Relaxed crystal structures

TmB2C2 (P4/mbm), relaxed in r2SCAN:
{"group": "P4/mbm", "cell": {"a": 5.308, "c": 3.478}, "sites": [["Tm", "2a", 0, 0, 0], ["B", "4h", 0.1361, 0.6361, 0.5], ["C", "4h", 0.3374, 0.8374, 0.5]]}

Lu2BeC2 (I4/mmm), relaxed in r2SCAN:
{"group": "I4/mmm", "cell": {"a": 3.501, "c": 11.626}, "sites": [["Lu", "4e", 0, 0, 0.3466], ["Be", "2a", 0, 0, 0], ["C", "4e", 0, 0, 0.1429]]}

CaRu2C2 (Fddd), relaxed in r2SCAN:
{"group": "Fddd", "origin": 2, "cell": {"a": 6.167, "b": 8.91, "c": 9.781}, "sites": [["Ca", "8a", 0.125, 0.125, 0.125], ["Ru", "16g", 0.125, 0.125, 0.4893], ["C", "16f", 0.125, 0.4431, 0.125]]}

CaRu2C2 (C2/m), relaxed in r2SCAN:
{"group": "C2/m", "cell": {"a": 7.741, "b": 3.884, "c": 5.275, "beta": 96.04}, "sites": [["Ca", "2a", 0, 0, 0], ["Ru", "4i", 0.3361, 0, 0.4077], ["C", "4i", 0.0933, 0, 0.5335]]}
